Relaxed surfaces of N13V12 (P-6m2)

Miller indices refer to the conventional cell with roughly a = 2.8 Å, c = 32.6 Å. A slab's termination, or an adsorbate's site, needn't be the most stable one. Unless it was free, the lattice is the bulk crystal's, which may come from another functional.

A (0001) slab (13 N and 12 V atoms, net moment 1 μB), relaxed in r2SCAN:
25
Lattice="2.7388 0 0 -1.3694 2.3719 0 0 0 45.8846" pbc="T T F"
N 1.369 0.791 7.525
V 0 0 8.413
N 0 1.581 9.852
V 0 0 11.093
N 0 1.581 12.423
V 0 0 13.73
N 0 1.581 15.047
V 0 0 16.363
N 0 1.581 17.678
V 0 0 18.995
N 0 1.581 20.31
V 0 0 21.626
N 0 1.581 22.942
V 0 0 24.258
N 0 1.581 25.574
V 0 0 26.89
N 0 1.581 28.206
V 0 0 29.521
N 0 1.581 30.838
V 0 0 32.154
N 0 1.581 33.462
V 0 0 34.791
N 0 1.581 36.033
V 0 0 37.471
N 1.369 0.791 38.359

A (10-10) slab (65 N and 60 V atoms, net moment 17.1 μB), relaxed in r2SCAN with the first 38 atoms held:
125
Lattice="2.7388 0 0 0 32.6895 0 0 0 25.6289" pbc="T T F"
N 1.369 3.216 11.233
N 1.369 5.824 11.233
N 1.369 8.451 11.233
N 1.369 11.082 11.233
N 1.369 13.714 11.233
N 1.369 16.345 11.233
N 1.369 18.976 11.233
N 1.369 21.607 11.233
N 1.369 24.238 11.233
N 1.369 26.866 11.233
N 1.369 29.473 11.233
N 0 0.682 12.024
N 0 32.007 12.024
V 1.369 1.875 12.814
V 1.369 4.497 12.814
V 1.369 7.136 12.814
V 1.369 9.767 12.814
V 1.369 12.398 12.814
V 1.369 15.029 12.814
V 1.369 17.66 12.814
V 1.369 20.291 12.814
V 1.369 22.923 12.814
V 1.369 25.554 12.814
V 1.369 28.193 12.814
V 1.369 30.814 12.814
N 0 3.216 13.605
N 0 5.824 13.605
N 0 8.451 13.605
N 0 11.082 13.605
N 0 13.714 13.605
N 0 16.345 13.605
N 0 18.976 13.605
N 0 21.607 13.605
N 0 24.238 13.605
N 0 26.866 13.605
N 0 29.473 13.605
N 1.369 0.682 14.396
N 1.369 32.007 14.396
N 0 0.644 7.257
N 0 32.046 7.257
V 1.369 1.786 7.987
V 1.369 30.903 7.987
V 1.369 4.442 8.168
V 1.369 7.109 8.176
V 1.369 9.753 8.178
V 1.369 12.39 8.18
V 1.369 15.028 8.178
V 1.369 17.661 8.178
V 1.369 20.3 8.18
V 1.369 22.937 8.178
V 1.369 25.581 8.176
V 1.369 28.247 8.168
N 0 3.147 8.744
N 0 29.542 8.744
N 0 5.777 8.798
N 0 8.432 8.806
N 0 11.072 8.811
N 0 13.709 8.812
N 0 16.345 8.81
N 0 18.98 8.812
N 0 21.618 8.811
N 0 24.257 8.806
N 0 26.912 8.798
N 1.369 0.692 9.592
N 1.369 31.998 9.592
V 0 1.873 10.386
V 0 4.477 10.45
V 0 28.212 10.45
V 0 30.816 10.386
V 0 7.124 10.452
V 0 9.76 10.455
V 0 12.395 10.455
V 0 15.028 10.455
V 0 17.661 10.455
V 0 20.294 10.455
V 0 22.929 10.455
V 0 25.565 10.452
V 0 1.887 15.181
V 0 4.516 15.19
V 0 7.15 15.185
V 0 9.776 15.184
V 0 12.404 15.184
V 0 15.031 15.184
V 0 17.658 15.184
V 0 20.286 15.184
V 0 22.913 15.184
V 0 25.54 15.185
V 0 28.174 15.19
V 0 30.803 15.181
N 1.369 3.212 15.988
N 1.369 5.831 15.96
N 1.369 8.459 15.959
N 1.369 11.088 15.959
N 1.369 13.716 15.959
N 1.369 16.345 15.959
N 1.369 18.973 15.959
N 1.369 21.602 15.959
N 1.369 24.23 15.959
N 1.369 26.858 15.96
N 1.369 29.478 15.988
N 0 0.657 17.099
N 0 32.033 17.099
V 1.369 2.057 17.539
V 1.369 30.632 17.539
V 1.369 4.598 17.616
V 1.369 7.2 17.592
V 1.369 9.808 17.592
V 1.369 12.42 17.596
V 1.369 15.036 17.597
V 1.369 17.653 17.597
V 1.369 20.269 17.596
V 1.369 22.882 17.592
V 1.369 25.489 17.592
V 1.369 28.091 17.616
N 0 3.168 18.228
N 0 5.828 18.195
N 0 8.462 18.186
N 0 11.092 18.185
N 0 13.719 18.185
N 0 16.345 18.185
N 0 18.971 18.185
N 0 21.597 18.185
N 0 24.227 18.186
N 0 26.861 18.195
N 0 29.522 18.228

A (10-14) slab (65 N and 60 V atoms, net moment 16.8 μB), relaxed in r2SCAN with the first 48 atoms held:
125
Lattice="2.7388 0 0 0 34.0384 0 0 0 25.7621" pbc="T T F"
N 0 10.966 10.837
N 1.369 19.208 10.759
N 1.369 2.728 10.916
V 0 23.219 11.1
V 1.369 14.977 11.178
V 0 6.735 11.256
V 1.369 32.534 11.334
N 1.369 21.735 11.493
N 1.369 5.252 11.648
N 0 13.493 11.571
V 0 25.753 11.836
V 1.369 17.504 11.911
V 0 9.262 11.989
V 1.369 1.013 12.065
N 1.369 29.637 12.14
N 1.369 24.258 12.225
N 0 16.02 12.304
N 1.369 7.778 12.382
N 1.369 30.947 12.52
N 0 33.601 12.467
V 1.369 20.031 12.645
V 0 28.271 12.567
V 0 11.789 12.723
V 1.369 3.547 12.8
N 0 18.547 13.037
N 1.369 26.762 12.952
N 1.369 10.305 13.115
N 0 2.067 13.194
V 1.369 22.558 13.378
V 1.369 6.074 13.534
V 0 14.316 13.456
V 0 31.872 13.612
N 1.369 12.832 13.849
N 0 21.074 13.771
N 0 4.59 13.926
V 1.369 25.092 14.114
V 0 16.843 14.189
V 0 0.352 14.343
V 1.369 8.601 14.267
N 0 28.976 14.418
N 0 23.597 14.503
N 1.369 15.359 14.582
N 0 7.117 14.66
N 1.369 32.94 14.745
V 1.369 27.61 14.844
N 0 30.286 14.798
V 0 19.37 14.923
V 1.369 11.128 15
V 0 26.901 7.417
V 1.369 18.593 7.486
V 1.369 2.22 7.597
V 0 10.351 7.562
N 1.369 30.989 7.648
N 0 17.284 7.816
N 1.369 25.585 7.756
N 0 0.935 7.875
N 1.369 9.046 7.889
N 1.369 32.213 7.947
V 0 29.646 8.001
V 1.369 21.291 8.176
N 1.369 28.111 8.239
V 1.369 4.849 8.339
V 0 13.047 8.252
N 0 19.821 8.406
N 1.369 11.58 8.482
N 0 3.392 8.574
V 0 15.671 8.935
V 1.369 23.925 8.854
V 0 33.266 8.861
V 1.369 7.445 9.016
N 0 22.451 9.108
N 1.369 14.206 9.189
N 0 5.99 9.283
V 1.369 26.427 9.584
V 1.369 9.916 9.739
V 0 18.152 9.66
V 0 1.673 9.786
N 0 30.337 9.831
N 0 24.925 9.983
N 0 8.438 10.147
N 1.369 16.672 10.066
N 1.369 0.224 10.15
V 1.369 28.952 10.235
N 0 31.651 10.202
V 1.369 12.445 10.448
V 0 20.686 10.37
V 0 4.208 10.527
N 0 27.456 10.668
V 0 2.889 15.062
N 0 26.098 15.23
N 1.369 17.884 15.301
N 1.369 1.415 15.448
N 0 9.645 15.38
V 0 21.904 15.621
V 1.369 13.678 15.702
V 0 5.44 15.777
V 1.369 31.236 15.905
N 1.369 20.401 16
N 1.369 3.934 16.147
N 0 12.17 16.076
V 1.369 16.185 16.519
V 0 24.376 16.45
V 0 7.952 16.598
V 1.369 33.777 16.666
N 1.369 22.866 16.79
N 1.369 6.418 16.938
N 0 14.652 16.864
V 0 26.817 17.037
N 0 32.268 17.02
N 1.369 28.234 17.071
V 1.369 18.683 17.212
V 0 10.454 17.291
V 1.369 2.232 17.36
N 0 17.281 17.432
N 1.369 25.471 17.37
N 1.369 9.048 17.511
N 1.369 29.508 17.462
N 0 0.83 17.581
V 1.369 21.168 17.798
V 1.369 4.716 17.941
V 0 12.944 17.87
V 0 30.718 18.045
N 1.369 11.701 18.236
N 0 19.926 18.162
N 0 3.471 18.308

A (10-17) slab (65 N and 60 V atoms, net moment 16.9 μB), relaxed in r2SCAN with the first 47 atoms held:
125
Lattice="2.7388 0 0 1.3694 36.6643 0 0 0 24.9848" pbc="T T F"
V 1.369 24.062 10.59
N 2.739 32.729 10.558
V 1.369 3.337 10.705
N 2.739 22.521 10.694
N 2.739 1.807 10.814
V 2.739 9.103 10.973
N 1.369 7.572 11.082
V 1.369 14.869 11.241
N 2.739 13.338 11.35
V 2.739 30.817 11.361
V 2.739 20.635 11.51
N 1.369 19.104 11.619
N 2.739 27.821 11.612
V 1.369 36.582 11.628
N 2.739 35.054 11.739
V 1.369 26.4 11.777
V 1.369 5.683 11.896
N 2.739 24.846 11.875
N 2.739 4.152 12.005
V 2.739 11.449 12.164
N 2.739 29.038 12.23
N 1.369 9.918 12.274
V 1.369 17.215 12.433
N 2.739 15.684 12.542
V 2.739 33.155 12.548
V 2.739 22.988 12.705
N 1.369 31.655 12.673
V 2.739 2.263 12.819
N 1.369 21.447 12.809
N 1.369 0.733 12.929
V 1.369 8.029 13.088
N 2.739 6.498 13.197
V 2.739 13.795 13.356
N 1.369 12.264 13.465
V 1.369 29.743 13.475
V 1.369 19.561 13.624
N 2.739 18.03 13.733
N 1.369 26.747 13.727
V 2.739 35.508 13.743
V 2.739 25.326 13.892
N 1.369 33.98 13.854
V 2.739 4.609 14.011
N 1.369 23.772 13.989
N 1.369 3.078 14.12
V 1.369 10.375 14.279
N 1.369 27.964 14.345
N 2.739 8.844 14.388
V 2.739 22.518 7.363
V 2.739 1.817 7.484
N 1.369 21.166 7.46
N 2.739 29.948 7.453
N 1.369 0.481 7.591
V 1.369 28.43 7.618
N 2.739 27.099 7.679
N 2.739 6.247 7.835
V 1.369 7.6 7.756
V 2.739 13.368 8.02
N 2.739 31.063 7.954
N 1.369 12.016 8.105
V 1.369 19.284 8.293
N 2.739 17.911 8.358
N 1.369 33.964 8.427
V 2.739 35.281 8.397
N 1.369 23.625 8.458
V 2.739 25.16 8.478
N 1.369 2.915 8.593
V 2.739 4.42 8.617
N 2.739 8.682 8.863
V 1.369 10.191 8.887
N 1.369 14.455 9.124
V 2.739 15.976 9.129
V 1.369 31.99 9.11
V 1.369 21.685 9.414
V 1.369 0.979 9.538
N 1.369 28.921 9.479
N 2.739 20.162 9.561
V 2.739 27.458 9.675
N 1.369 36.132 9.684
V 2.739 6.745 9.799
N 1.369 25.912 9.756
N 1.369 5.208 9.919
V 1.369 12.513 10.067
N 1.369 30.146 10.074
N 2.739 10.974 10.187
V 2.739 18.284 10.333
N 1.369 16.75 10.43
V 1.369 34.239 10.437
V 2.739 16.16 14.54
N 1.369 14.612 14.64
V 1.369 32.102 14.657
V 1.369 21.901 14.797
N 2.739 30.565 14.792
V 1.369 1.218 14.907
N 2.739 20.362 14.886
N 1.369 36.332 14.995
V 2.739 6.984 15.177
N 1.369 5.433 15.262
V 1.369 12.744 15.444
N 2.739 11.2 15.533
V 2.739 28.669 15.637
V 2.739 18.459 15.789
N 1.369 16.913 15.852
V 1.369 24.178 15.919
V 1.369 34.43 15.904
N 2.739 32.885 15.961
N 2.739 22.656 16.127
N 2.739 1.979 16.232
V 1.369 3.527 16.173
N 2.739 25.529 16.243
V 2.739 9.294 16.444
N 1.369 7.746 16.503
V 1.369 15.043 16.545
V 2.739 31.017 16.666
N 2.739 13.558 16.767
V 2.739 20.789 16.796
N 2.739 26.727 16.834
V 2.739 0.11 16.902
N 1.369 19.456 16.892
N 1.369 29.583 16.952
N 2.739 35.439 17.006
V 1.369 5.871 17.17
N 2.739 4.537 17.274
V 2.739 11.643 17.437
N 1.369 10.31 17.546
V 1.369 27.836 17.615

A (10-16) slab (65 N and 60 V atoms, net moment 17.5 μB), relaxed in r2SCAN with the first 49 atoms held:
125
Lattice="2.7388 0 0 0 35.653 0 0 0 25.1311" pbc="T T F"
V 1.369 23.009 10.832
V 0 17.23 10.903
V 1.369 11.458 10.977
N 0 21.477 11.027
V 0 5.687 11.051
N 1.369 15.708 11.103
V 1.369 35.568 11.126
N 0 9.937 11.177
V 0 29.798 11.201
N 1.369 4.165 11.251
N 0 34.05 11.327
N 0 26.822 11.629
V 1.369 25.413 11.878
V 1.369 13.871 12.027
V 0 19.643 11.953
V 0 8.099 12.102
N 0 23.867 12.068
V 1.369 2.328 12.176
N 0 12.349 12.227
N 1.369 18.121 12.153
N 0 28.073 12.174
V 0 32.202 12.247
N 1.369 6.578 12.302
N 0 0.806 12.376
N 1.369 30.712 12.461
V 0 22.062 13.007
V 1.369 16.283 13.078
V 1.369 4.74 13.226
V 0 10.512 13.152
N 1.369 20.53 13.202
N 0 14.762 13.278
V 0 34.621 13.3
N 0 3.218 13.426
N 1.369 8.99 13.352
V 1.369 28.851 13.375
N 1.369 33.103 13.502
N 1.369 25.875 13.804
V 1.369 18.696 14.128
V 0 24.466 14.053
V 0 12.924 14.202
N 1.369 22.921 14.243
V 1.369 7.153 14.276
N 0 17.174 14.328
N 1.369 27.127 14.349
V 0 1.381 14.351
N 1.369 11.402 14.402
V 1.369 31.255 14.422
N 0 5.631 14.476
N 1.369 35.512 14.55
N 0 28.687 7.35
V 1.369 27.186 7.604
V 0 21.315 7.7
N 0 25.864 7.748
V 1.369 15.542 7.78
N 0 29.833 7.776
V 1.369 4.008 7.932
V 0 9.771 7.855
N 0 14.197 7.942
N 1.369 19.969 7.867
N 1.369 8.426 8.016
V 0 33.987 7.979
N 0 2.663 8.085
N 1.369 32.672 8.085
N 1.369 22.463 8.732
V 0 23.992 8.661
V 0 12.421 8.831
N 0 16.687 8.823
V 1.369 18.195 8.755
V 1.369 6.652 8.905
N 1.369 10.915 8.897
V 1.369 30.832 8.869
V 0 0.91 8.985
N 0 5.147 8.973
N 1.369 35.07 9.065
N 1.369 27.792 9.436
V 0 26.347 9.718
V 1.369 20.582 9.797
V 1.369 9.036 9.947
V 0 14.807 9.872
N 1.369 24.81 9.893
V 0 3.275 10.023
N 0 19.052 10.007
N 1.369 29.049 9.956
N 1.369 13.279 10.082
V 1.369 33.158 10.066
N 1.369 1.748 10.238
N 0 7.508 10.156
N 0 31.655 10.239
N 0 29.763 14.673
V 0 15.356 15.221
V 1.369 21.098 15.159
V 1.369 9.59 15.298
N 0 19.569 15.341
V 0 3.82 15.372
N 1.369 13.815 15.402
V 1.369 33.708 15.444
N 0 8.047 15.476
N 1.369 2.278 15.55
V 0 27.925 15.573
N 0 32.177 15.62
V 1.369 23.431 16.144
V 1.369 11.966 16.424
V 0 17.719 16.352
N 0 21.928 16.443
N 0 24.799 16.371
V 0 6.199 16.498
N 1.369 16.188 16.5
V 1.369 0.433 16.572
N 1.369 4.658 16.65
N 0 10.426 16.576
V 0 30.337 16.65
N 0 34.551 16.722
N 1.369 28.829 16.837
N 0 26.021 16.915
V 0 20.103 17.222
V 1.369 14.363 17.281
V 1.369 2.83 17.429
V 0 8.597 17.354
N 1.369 18.783 17.397
N 1.369 7.273 17.538
N 0 13.039 17.464
V 0 32.732 17.502
N 0 1.506 17.612
V 1.369 27.153 17.641
N 1.369 31.425 17.689

A (10-17) slab (65 N and 60 V atoms, net moment 17.3 μB), relaxed in r2SCAN with the first 48 atoms held:
125
Lattice="2.7388 0 0 1.3694 36.6643 0 0 0 24.9747" pbc="T T F"
V 1.369 17.017 10.586
N 2.739 15.486 10.695
V 2.739 32.966 10.706
V 2.739 22.783 10.855
V 2.739 2.066 10.973
N 1.369 21.252 10.964
N 2.739 29.969 10.957
N 1.369 0.538 11.084
V 1.369 28.548 11.122
V 1.369 7.832 11.241
N 2.739 26.994 11.22
N 2.739 6.301 11.35
V 2.739 13.597 11.51
N 1.369 12.067 11.619
N 2.739 31.186 11.575
V 1.369 19.364 11.778
N 2.739 17.832 11.887
V 2.739 35.303 11.893
V 2.739 25.136 12.05
N 1.369 33.803 12.018
V 2.739 4.412 12.165
N 1.369 23.595 12.154
N 1.369 2.881 12.274
V 1.369 10.178 12.433
N 2.739 8.647 12.542
V 2.739 15.943 12.701
N 1.369 14.412 12.81
V 1.369 31.891 12.82
V 1.369 21.709 12.969
V 1.369 0.992 13.088
N 2.739 20.178 13.078
N 1.369 28.895 13.072
V 2.739 27.474 13.237
N 1.369 36.128 13.199
N 1.369 25.92 13.334
V 2.739 6.758 13.356
N 1.369 5.226 13.465
V 1.369 12.523 13.624
N 2.739 10.992 13.733
N 1.369 30.112 13.69
V 2.739 18.289 13.893
N 1.369 16.758 14.002
V 1.369 34.229 14.008
N 2.739 32.729 14.133
V 1.369 24.062 14.164
V 1.369 3.337 14.279
N 2.739 22.521 14.268
N 2.739 1.807 14.389
N 2.739 33.624 7.258
V 2.739 15.475 7.368
N 1.369 14.137 7.478
V 1.369 21.273 7.636
N 2.739 19.921 7.716
V 1.369 0.694 7.753
N 1.369 36.039 7.79
V 2.739 27.11 7.942
V 2.739 6.344 8.025
N 1.369 25.752 8.009
N 1.369 4.992 8.104
V 1.369 34.101 8.206
V 1.369 12.243 8.293
N 2.739 10.885 8.362
N 1.369 16.584 8.473
V 2.739 18.093 8.497
N 2.739 22.357 8.741
V 1.369 23.872 8.761
N 2.739 1.7 8.895
V 1.369 3.192 8.898
N 1.369 31.079 8.938
N 1.369 28.142 8.963
V 2.739 29.742 9.007
N 1.369 7.424 9.13
V 2.739 8.937 9.133
V 1.369 14.642 9.419
N 1.369 32.308 9.416
N 2.739 13.122 9.56
V 2.739 20.423 9.68
N 1.369 18.885 9.799
V 1.369 36.355 9.777
N 2.739 34.882 9.903
V 1.369 26.204 9.957
V 1.369 5.488 10.071
N 2.739 24.653 10.06
N 2.739 3.951 10.199
V 2.739 11.248 10.336
N 1.369 9.716 10.431
V 2.739 9.128 14.543
N 1.369 7.578 14.64
V 1.369 14.892 14.786
N 2.739 13.342 14.875
V 2.739 30.89 14.886
V 2.739 20.637 15.046
N 1.369 19.091 15.14
N 2.739 27.84 15.244
V 1.369 36.616 15.175
N 2.739 35.071 15.26
V 1.369 5.709 15.444
V 1.369 26.42 15.412
N 2.739 4.165 15.533
N 2.739 24.82 15.473
V 2.739 11.441 15.788
N 1.369 9.885 15.855
N 2.739 29.009 15.93
V 1.369 17.189 16.049
N 2.739 15.648 16.111
N 1.369 31.622 16.248
V 2.739 33.174 16.182
V 2.739 22.889 16.341
V 2.739 2.262 16.444
N 1.369 21.352 16.369
N 1.369 0.715 16.502
V 1.369 8.01 16.545
N 2.739 6.524 16.768
V 2.739 13.784 16.783
N 1.369 12.446 16.887
V 1.369 29.877 16.959
V 1.369 19.521 17.051
N 2.739 18.192 17.153
V 2.739 35.515 17.173
N 1.369 26.413 17.328
N 1.369 34.186 17.28
V 2.739 4.609 17.437
V 2.739 25.156 17.389
N 1.369 3.276 17.547
N 1.369 23.721 17.484

A (10-16) slab (65 N and 60 V atoms, net moment 20 μB), relaxed in r2SCAN with the first 49 atoms held:
125
Lattice="2.7388 0 0 0 35.653 0 0 0 24.888" pbc="T T F"
V 1.369 27.306 10.501
V 0 21.536 10.576
V 0 9.993 10.725
V 1.369 15.764 10.65
N 0 25.761 10.691
V 1.369 4.221 10.799
N 1.369 20.014 10.776
N 0 29.967 10.797
N 1.369 8.471 10.924
N 0 14.243 10.85
V 0 34.095 10.87
N 0 2.699 10.999
N 1.369 32.606 11.084
V 0 23.956 11.629
V 1.369 18.177 11.701
V 1.369 6.634 11.849
V 0 12.405 11.775
N 1.369 22.423 11.825
V 0 0.862 11.923
N 0 16.655 11.9
N 0 5.112 12.049
N 1.369 10.883 11.975
V 1.369 30.745 11.998
N 1.369 34.996 12.125
N 1.369 27.769 12.427
V 0 26.36 12.676
V 0 14.818 12.825
V 1.369 20.589 12.751
V 1.369 9.046 12.899
N 1.369 24.814 12.866
V 0 3.274 12.974
N 1.369 13.296 13.025
N 0 19.067 12.951
N 1.369 29.02 12.972
V 1.369 33.149 13.045
N 0 7.524 13.099
N 1.369 1.753 13.173
N 0 31.659 13.258
V 1.369 23.009 13.804
V 1.369 11.458 13.95
V 0 17.23 13.875
V 0 5.687 14.024
N 0 21.477 13.999
N 0 9.937 14.149
N 1.369 15.708 14.075
V 1.369 35.568 14.098
N 1.369 4.165 14.224
V 0 29.798 14.173
N 0 34.05 14.299
V 0 25.666 7.411
V 0 14.076 7.528
V 1.369 19.843 7.452
V 1.369 8.306 7.602
N 0 18.499 7.614
N 1.369 24.316 7.557
V 0 2.556 7.68
N 1.369 12.731 7.689
V 1.369 32.57 7.667
N 1.369 1.201 7.831
N 0 6.961 7.763
N 1.369 29.624 8.104
V 0 28.317 8.329
V 1.369 22.496 8.424
N 1.369 26.738 8.396
V 0 16.726 8.504
N 0 20.986 8.494
N 1.369 30.884 8.532
N 0 9.449 8.645
V 1.369 10.956 8.578
N 1.369 15.22 8.571
N 1.369 3.688 8.726
V 0 5.19 8.653
N 0 33.643 8.657
V 1.369 35.125 8.72
V 0 19.113 9.545
V 1.369 24.892 9.481
V 1.369 13.342 9.619
V 0 7.572 9.694
N 0 23.353 9.674
V 1.369 1.814 9.773
N 0 11.813 9.829
N 1.369 17.585 9.755
V 0 31.716 9.791
N 1.369 6.044 9.904
N 0 0.28 9.985
N 0 28.716 10.232
N 0 26.867 14.678
V 1.369 25.444 14.798
V 0 19.653 14.891
V 0 8.125 15.046
V 1.369 13.894 14.97
V 1.369 2.352 15.121
N 0 12.352 15.149
N 1.369 18.114 15.075
N 0 23.888 15.056
N 1.369 6.582 15.224
V 0 32.211 15.208
N 0 0.809 15.299
N 0 28.111 15.252
N 1.369 30.713 15.413
V 0 22 16.022
V 1.369 16.267 16.096
V 1.369 4.731 16.246
V 0 10.503 16.172
N 0 14.729 16.249
N 1.369 20.47 16.169
N 1.369 8.961 16.324
V 0 34.603 16.324
N 0 3.188 16.399
N 1.369 33.058 16.48
V 1.369 28.682 16.664
V 0 12.901 17.028
V 1.369 18.659 16.956
V 0 24.331 16.954
V 1.369 7.131 17.102
N 0 17.337 17.136
N 1.369 22.999 17.089
N 1.369 25.809 17.141
V 0 1.354 17.175
N 1.369 11.577 17.21
N 0 5.805 17.284
N 1.369 27.031 17.319
V 1.369 31.189 17.271
N 1.369 0.028 17.357
N 0 29.909 17.525

A (10-15) slab (65 N and 60 V atoms, net moment 17.9 μB), relaxed in r2SCAN with the first 50 atoms held:
125
Lattice="2.7388 0 0 1.3694 34.7743 0 0 0 25.5941" pbc="T T F"
N 2.739 9.339 10.702
N 2.739 23.324 10.729
V 2.739 5.09 10.842
V 2.739 19.075 10.869
N 1.369 3.587 11.138
N 1.369 17.569 11.164
V 1.369 13.319 11.304
V 1.369 27.311 11.334
V 2.739 34.11 11.278
N 2.739 11.813 11.599
N 2.739 25.794 11.625
V 2.739 7.563 11.739
V 2.739 21.548 11.767
N 2.739 31.167 11.892
N 1.369 6.057 12.034
N 1.369 20.042 12.061
V 1.369 1.801 12.172
V 1.369 15.793 12.202
V 1.369 29.776 12.228
N 2.739 32.45 12.357
N 2.739 0.327 12.478
N 2.739 14.286 12.496
N 2.739 28.245 12.514
V 2.739 10.037 12.637
V 2.739 24.022 12.664
N 1.369 8.531 12.931
N 1.369 22.515 12.959
V 1.369 4.281 13.072
V 1.369 18.266 13.099
N 2.739 2.778 13.368
N 2.739 16.76 13.394
V 2.739 12.51 13.534
V 1.369 33.301 13.507
V 2.739 26.502 13.564
N 1.369 11.004 13.829
N 1.369 24.985 13.855
V 1.369 6.754 13.969
V 1.369 20.74 13.996
N 1.369 30.358 14.122
N 2.739 5.248 14.264
N 2.739 19.233 14.291
V 2.739 0.992 14.402
V 2.739 14.984 14.431
V 2.739 28.967 14.458
N 1.369 31.641 14.587
N 1.369 13.477 14.726
N 1.369 27.437 14.744
N 2.739 34.292 14.708
V 1.369 9.228 14.866
V 1.369 23.213 14.894
V 2.739 8.936 7.392
V 2.739 22.911 7.42
N 2.739 32.763 7.503
N 1.369 7.612 7.635
N 1.369 21.588 7.666
V 1.369 3.31 7.799
V 1.369 17.199 7.861
V 1.369 31.282 7.851
N 2.739 33.933 7.857
N 2.739 2.006 7.988
N 2.739 15.866 8.101
N 2.739 29.969 8.077
V 2.739 11.586 8.259
V 2.739 25.569 8.28
N 1.369 10.105 8.391
N 1.369 24.083 8.418
V 1.369 5.934 8.65
V 1.369 19.888 8.672
N 2.739 4.455 8.82
N 2.739 18.398 8.833
V 2.739 0.222 8.885
V 2.739 14.171 9.106
V 2.739 28.184 9.11
N 1.369 12.687 9.266
N 1.369 26.678 9.275
V 1.369 8.358 9.534
V 1.369 22.332 9.561
N 1.369 32.003 9.643
N 2.739 6.856 9.844
V 2.739 2.616 9.936
N 2.739 20.829 9.864
V 2.739 16.6 9.995
V 2.739 30.587 10.014
N 1.369 33.291 10.083
N 1.369 1.13 10.203
N 1.369 15.089 10.304
N 1.369 29.064 10.294
V 1.369 10.84 10.41
V 1.369 24.824 10.433
N 2.739 7.726 15.148
N 2.739 21.705 15.175
V 2.739 3.503 15.271
V 2.739 17.477 15.3
N 1.369 1.981 15.538
N 1.369 15.947 15.572
V 1.369 11.728 15.731
V 2.739 32.519 15.748
V 1.369 25.677 15.771
N 2.739 10.202 16.009
N 2.739 24.163 16.049
V 2.739 5.958 16.251
V 2.739 19.927 16.275
N 1.369 4.406 16.488
N 1.369 18.373 16.518
V 1.369 28.062 16.612
V 1.369 0.214 16.674
V 1.369 14.166 16.709
N 2.739 29.444 16.747
N 1.369 33.496 16.948
N 2.739 12.642 16.959
N 2.739 26.585 17.002
V 2.739 8.409 17.108
V 2.739 22.367 17.136
N 1.369 6.992 17.236
N 2.739 30.7 17.21
N 1.369 20.954 17.26
V 1.369 2.653 17.381
V 1.369 16.614 17.412
N 2.739 1.358 17.645
N 2.739 15.305 17.675
V 2.739 10.857 17.849
V 2.739 24.802 17.896
V 1.369 31.876 17.861
N 1.369 9.591 18.135
N 1.369 23.536 18.172

A (10-15) slab (65 N and 60 V atoms, net moment 20.5 μB), relaxed in r2SCAN with the first 50 atoms held:
125
Lattice="2.7388 0 0 1.3694 34.7743 0 0 0 25.5859" pbc="T T F"
N 2.739 11.813 10.702
N 2.739 25.794 10.728
V 2.739 7.563 10.842
V 2.739 21.548 10.869
N 2.739 31.167 10.995
N 1.369 6.057 11.137
N 1.369 20.042 11.164
V 1.369 1.801 11.274
V 1.369 15.793 11.304
V 1.369 29.776 11.331
N 2.739 32.45 11.46
N 2.739 0.327 11.581
N 2.739 14.286 11.599
N 2.739 28.245 11.617
V 2.739 10.037 11.739
V 2.739 24.022 11.767
N 1.369 8.531 12.034
N 1.369 22.515 12.061
V 1.369 4.281 12.174
V 1.369 18.266 12.202
N 2.739 2.778 12.47
N 2.739 16.76 12.496
V 2.739 12.51 12.637
V 1.369 33.301 12.61
V 2.739 26.502 12.667
N 1.369 11.004 12.931
N 1.369 24.985 12.957
V 1.369 6.754 13.072
V 1.369 20.74 13.099
N 1.369 30.358 13.224
N 2.739 5.248 13.366
N 2.739 19.233 13.394
V 2.739 0.992 13.504
V 2.739 14.984 13.534
V 2.739 28.967 13.561
N 1.369 31.641 13.69
N 1.369 13.477 13.829
N 1.369 27.437 13.847
N 2.739 34.292 13.811
V 1.369 9.228 13.969
V 1.369 23.213 13.996
N 2.739 7.722 14.264
N 2.739 21.706 14.291
V 2.739 3.472 14.404
V 2.739 17.457 14.431
N 1.369 1.969 14.7
N 1.369 15.951 14.726
V 2.739 32.492 14.84
V 1.369 11.701 14.866
V 1.369 25.693 14.896
V 2.739 11.401 7.389
V 2.739 25.403 7.419
N 1.369 10.077 7.64
N 1.369 24.078 7.668
V 1.369 5.698 7.833
V 1.369 19.67 7.86
N 2.739 4.357 8.069
N 2.739 18.337 8.101
V 2.739 0.093 8.164
V 2.739 14.054 8.259
V 2.739 28.071 8.314
N 1.369 12.571 8.39
N 1.369 26.582 8.412
V 1.369 8.378 8.645
V 1.369 22.365 8.67
N 2.739 6.891 8.809
N 2.739 20.871 8.83
N 1.369 31.959 8.798
N 1.369 1.213 9.097
V 2.739 2.693 9.067
V 2.739 16.643 9.106
V 2.739 30.673 9.101
N 1.369 33.249 9.129
N 1.369 15.159 9.264
N 1.369 29.116 9.314
V 1.369 10.821 9.532
V 1.369 24.814 9.559
N 2.739 9.319 9.837
N 2.739 23.306 9.862
V 2.739 5.095 9.97
V 2.739 19.074 9.995
N 1.369 3.579 10.278
N 1.369 17.563 10.304
V 1.369 13.309 10.408
V 1.369 27.307 10.445
V 2.739 34.136 10.353
N 2.739 10.197 15.148
N 2.739 24.184 15.17
V 2.739 5.968 15.275
V 2.739 19.944 15.297
N 1.369 4.436 15.546
N 2.739 29.601 15.526
N 1.369 18.416 15.572
V 1.369 0.19 15.723
V 1.369 14.2 15.731
V 1.369 28.194 15.722
N 2.739 12.674 16.008
N 2.739 30.878 16.023
N 1.369 33.479 16.023
N 2.739 26.659 16.095
V 2.739 8.426 16.254
V 2.739 22.383 16.264
N 1.369 6.865 16.494
N 1.369 20.838 16.514
V 1.369 2.647 16.686
V 1.369 16.636 16.709
N 2.739 1.115 16.937
N 2.739 15.113 16.959
V 2.739 10.878 17.108
V 2.739 24.807 17.131
N 1.369 9.46 17.235
N 1.369 23.403 17.245
V 1.369 5.099 17.385
V 1.369 19.082 17.412
V 1.369 31.541 17.389
N 2.739 3.787 17.646
N 2.739 17.774 17.675
V 2.739 13.327 17.849
V 1.369 34.075 17.847
V 2.739 27.183 17.976
N 1.369 12.061 18.134
N 1.369 28.695 18.058
N 1.369 25.904 18.204
N 1.369 29.918 18.16
N 2.739 32.812 18.18
